Relaxed structures: P42/mnm CoF2(101) on P-3m1 Mg3Sb2(10-11)

3 cells of CoF2(101) on 2 of Mg3Sb2(10-11), with [010] along [1-210]; the film is strained by −1.6% and −2.5% in the plane and +2.4% along its normal. The learned potential PET-MAD placed the film on the substrate, for up to three pairs of terminations. DFT then relaxed up to 6 Å on each side of the interface, with the rest of the substrate held and the rest of the film rigid, and the same atoms of each slab alone.

The interface (42 Co, 84 F, 42 Mg and 28 Sb atoms), relaxed in r2SCAN+rVV10:
196
Lattice="4.5591 0 0 0 16.4286 0 0 0 56" pbc="T T F"
Mg 4.556 1.534 7.258
Mg 2.276 9.749 7.258
Sb 2.276 3.074 7.627
Sb 4.556 11.288 7.627
Mg 4.558 5.121 8.312
Sb 2.277 7.112 8.269
Mg 2.279 13.335 8.312
Sb 4.556 15.327 8.269
Mg 2.276 0.375 9.107
Mg 4.555 8.589 9.107
Mg 2.282 3.335 10.458
Mg 0.002 11.549 10.458
Sb 4.558 4.881 11.185
Sb 2.278 13.095 11.185
Mg 2.284 6.996 11.392
Mg 0.004 15.21 11.392
Sb 2.28 0.794 11.89
Sb 0 9.008 11.89
Mg 0 2.308 12.561
Mg 2.28 10.523 12.561
Mg 0 5.255 13.948
Mg 2.28 13.469 13.948
Sb 2.28 6.769 14.619
Sb 0 14.983 14.619
Mg 2.28 0.623 14.986
Mg 0 8.838 14.986
Sb 0 2.692 15.353
Sb 2.28 10.906 15.353
Mg 2.28 4.206 16.023
Mg 0 12.42 16.023
Mg 2.28 7.153 17.41
Mg 0 15.367 17.41
Sb 2.28 0.453 18.081
Sb 0 8.667 18.081
Mg 0 2.521 18.448
Mg 2.28 10.735 18.448
Sb 2.28 4.589 18.815
Sb 0 12.804 18.815
Mg 0 6.104 19.486
Mg 2.28 14.318 19.486
Mg 2.28 0.836 20.872
Mg 0 9.05 20.872
Sb 0 2.35 21.543
Sb 2.28 10.565 21.543
Mg 2.28 4.419 21.91
Mg 0 12.633 21.91
Sb 0 6.487 22.277
Sb 2.28 14.701 22.277
Mg 2.28 8.002 22.948
Mg 0 16.216 22.948
Mg 0 2.734 24.334
Mg 2.28 10.948 24.334
Sb 2.288 4.245 25.015
Sb 4.552 12.459 25.017
Mg 0.103 6.332 25.449
Mg 2.182 14.545 25.451
Sb 2.388 8.381 25.75
Sb 4.454 0.166 25.75
Mg 2.172 1.695 26.432
Mg 0.111 9.909 26.433
Mg 2.345 4.666 27.786
Mg 4.504 12.88 27.789
Sb 0.189 6.112 28.63
Sb 2.102 14.325 28.633
Mg 2.715 8.127 28.856
Mg 4.133 16.343 28.855
Sb 1.905 2.002 29.231
Sb 0.388 10.215 29.231
Mg 4.256 3.606 29.906
Mg 2.596 11.818 29.908
F 3.135 7.712 30.798
F 3.716 15.93 30.799
F 3.093 4.836 31.024
F 3.76 13.049 31.025
F 4.097 2.558 31.571
Co 4.445 6.186 31.601
F 2.758 10.77 31.572
Co 2.409 14.4 31.602
Co 2.166 3.274 31.844
Co 0.13 11.487 31.844
Co 0.141 0.721 31.913
Co 2.153 8.934 31.914
F 1.454 12.799 32.55
F 0.841 4.586 32.55
F 1.25 7.258 32.576
F 1.046 15.474 32.575
F 1.678 1.582 32.712
F 0.617 9.796 32.713
F 3.635 6.08 33.58
F 3.22 14.293 33.58
F 3.829 0.59 33.751
F 3.003 3.423 33.779
F 3.026 8.802 33.751
F 3.852 11.639 33.779
Co 4.527 4.447 34.457
Co 2.226 7.117 34.479
Co 2.326 12.661 34.457
Co 0.069 15.332 34.478
Co 2.349 1.687 34.582
Co 4.505 9.901 34.582
F 1.435 0.038 35.344
F 0.837 2.786 35.298
F 1.367 5.527 35.331
F 0.861 8.253 35.344
F 1.457 11 35.3
F 0.927 13.741 35.33
F 3.198 1.543 36.362
F 3.657 4.282 36.363
F 3.198 7.019 36.362
F 3.657 9.758 36.363
F 3.198 12.495 36.362
F 3.657 15.234 36.363
Co 0.008 2.679 37.196
Co 2.287 5.417 37.197
Co 0.008 8.155 37.196
Co 2.287 10.893 37.197
Co 0.008 13.631 37.196
Co 2.287 16.369 37.197
F 0.919 1.078 38.031
F 1.378 3.814 38.031
F 0.919 6.554 38.031
F 1.378 9.29 38.031
F 0.919 12.03 38.031
F 1.378 14.766 38.031
F 3.657 2.528 39.046
F 3.198 5.265 39.045
F 3.657 8.004 39.046
F 3.198 10.742 39.045
F 3.657 13.481 39.046
F 3.198 16.218 39.045
Co 0.008 0.925 39.879
Co 2.287 3.663 39.879
Co 0.008 6.402 39.879
Co 2.287 9.139 39.879
Co 0.008 11.878 39.879
Co 2.287 14.616 39.879
F 1.378 2.06 40.714
F 0.919 4.801 40.714
F 1.378 7.536 40.714
F 0.919 10.277 40.714
F 1.378 13.013 40.714
F 0.919 15.753 40.714
F 3.657 0.775 41.728
F 3.198 3.512 41.728
F 3.657 6.251 41.728
F 3.198 8.988 41.728
F 3.657 11.727 41.728
F 3.198 14.464 41.728
Co 2.287 1.91 42.562
Co 0.008 4.648 42.562
Co 2.287 7.386 42.562
Co 0.008 10.124 42.562
Co 2.287 12.862 42.562
Co 0.008 15.6 42.562
F 1.378 0.307 43.397
F 0.919 3.047 43.396
F 1.378 5.783 43.397
F 0.919 8.523 43.396
F 1.378 11.259 43.397
F 0.919 13.999 43.396
F 3.179 1.838 44.416
F 3.679 4.573 44.417
F 3.179 7.314 44.416
F 3.679 10.049 44.417
F 3.179 12.79 44.416
F 3.679 15.525 44.417
Co 2.319 0.239 45.253
Co 4.54 2.978 45.253
Co 2.319 5.715 45.253
Co 4.54 8.454 45.253
Co 2.319 11.191 45.253
Co 4.54 13.93 45.253
F 0.883 1.354 46.002
F 1.422 4.087 46.001
F 0.883 6.83 46.002
F 1.422 9.563 46.001
F 0.883 12.306 46.002
F 1.422 15.04 46.001
F 3.165 0.141 47.162
F 3.695 2.883 47.16
F 3.165 5.617 47.162
F 3.695 8.36 47.16
F 3.165 11.093 47.162
F 3.695 13.836 47.16
Co 0.146 1.237 47.876
Co 2.154 3.974 47.88
Co 0.146 6.713 47.876
Co 2.154 9.45 47.88
Co 0.146 12.189 47.876
Co 2.154 14.926 47.88
F 1.438 2.405 48.708
F 0.859 5.142 48.708
F 1.438 7.881 48.708
F 0.859 10.618 48.708
F 1.438 13.357 48.708
F 0.859 16.095 48.708

The strained slab of P42/mnm CoF2(101) alone (42 Co and 84 F atoms), relaxed in r2SCAN+rVV10:
126
Lattice="4.5591 0 0 0 16.4286 0 0 0 30.72" pbc="T T F"
F 3.707 2.248 6.529
F 3.146 4.986 6.53
F 3.708 7.724 6.53
F 3.146 10.463 6.53
F 3.707 13.2 6.53
F 3.145 15.939 6.53
Co 4.453 0.676 7.34
Co 2.4 3.414 7.34
Co 4.453 6.152 7.34
Co 2.401 8.89 7.34
Co 4.453 11.628 7.341
Co 2.4 14.367 7.34
F 1.421 1.756 8.075
F 0.873 4.493 8.075
F 1.422 7.232 8.075
F 0.874 9.97 8.075
F 1.421 12.708 8.075
F 0.872 15.446 8.075
F 3.706 0.554 9.229
F 3.148 3.293 9.228
F 3.706 6.03 9.228
F 3.147 8.77 9.228
F 3.706 11.506 9.228
F 3.148 14.246 9.228
Co 2.268 1.661 9.989
Co 0.028 4.399 9.989
Co 2.268 7.137 9.989
Co 0.028 9.875 9.989
Co 2.268 12.613 9.989
Co 0.028 15.351 9.989
F 1.402 0.059 10.822
F 0.895 2.798 10.822
F 1.402 5.535 10.822
F 0.895 8.274 10.822
F 1.403 11.011 10.822
F 0.894 13.75 10.822
F 3.199 1.584 11.84
F 3.657 4.324 11.841
F 3.199 7.061 11.84
F 3.657 9.8 11.841
F 3.199 12.537 11.84
F 3.657 15.276 11.841
Co 0.008 2.721 12.674
Co 2.288 5.458 12.674
Co 0.008 8.197 12.674
Co 2.288 10.935 12.674
Co 0.008 13.673 12.674
Co 2.288 16.411 12.674
F 0.919 1.12 13.509
F 1.378 3.855 13.509
F 0.919 6.596 13.509
F 1.378 9.332 13.509
F 0.919 12.072 13.509
F 1.378 14.808 13.509
F 3.657 2.57 14.523
F 3.199 5.307 14.523
F 3.657 8.046 14.523
F 3.199 10.783 14.523
F 3.657 13.522 14.523
F 3.199 16.259 14.523
Co 0.008 0.967 15.357
Co 2.288 3.705 15.357
Co 0.008 6.443 15.357
Co 2.288 9.181 15.357
Co 0.008 11.919 15.357
Co 2.288 14.657 15.357
F 1.378 2.102 16.192
F 0.919 4.842 16.192
F 1.378 7.578 16.192
F 0.919 10.319 16.192
F 1.378 13.054 16.192
F 0.919 15.795 16.192
F 3.657 0.816 17.206
F 3.199 3.553 17.206
F 3.657 6.293 17.206
F 3.199 9.03 17.206
F 3.657 11.769 17.206
F 3.199 14.506 17.206
Co 2.288 1.951 18.04
Co 0.008 4.69 18.039
Co 2.288 7.428 18.04
Co 0.008 10.166 18.039
Co 2.288 12.904 18.04
Co 0.008 15.642 18.039
F 1.378 0.348 18.874
F 0.919 3.089 18.874
F 1.378 5.824 18.874
F 0.919 8.565 18.874
F 1.378 11.301 18.874
F 0.919 14.041 18.874
F 3.179 1.88 19.894
F 3.68 4.615 19.895
F 3.179 7.356 19.894
F 3.68 10.091 19.895
F 3.179 12.832 19.894
F 3.68 15.567 19.895
Co 2.319 0.281 20.731
Co 4.54 3.019 20.731
Co 2.319 5.757 20.731
Co 4.54 8.496 20.731
Co 2.319 11.233 20.731
Co 4.54 13.972 20.731
F 0.883 1.396 21.48
F 1.422 4.129 21.479
F 0.883 6.872 21.48
F 1.422 9.605 21.479
F 0.883 12.348 21.48
F 1.422 15.081 21.479
F 3.166 0.183 22.64
F 3.696 2.925 22.638
F 3.166 5.659 22.64
F 3.696 8.401 22.638
F 3.166 11.135 22.64
F 3.696 13.878 22.638
Co 0.147 1.278 23.354
Co 2.155 4.015 23.358
Co 0.147 6.755 23.354
Co 2.155 9.492 23.358
Co 0.147 12.231 23.354
Co 2.155 14.968 23.358
F 1.438 2.446 24.186
F 0.86 5.184 24.186
F 1.438 7.922 24.186
F 0.86 10.66 24.186
F 1.438 13.399 24.186
F 0.86 16.136 24.186
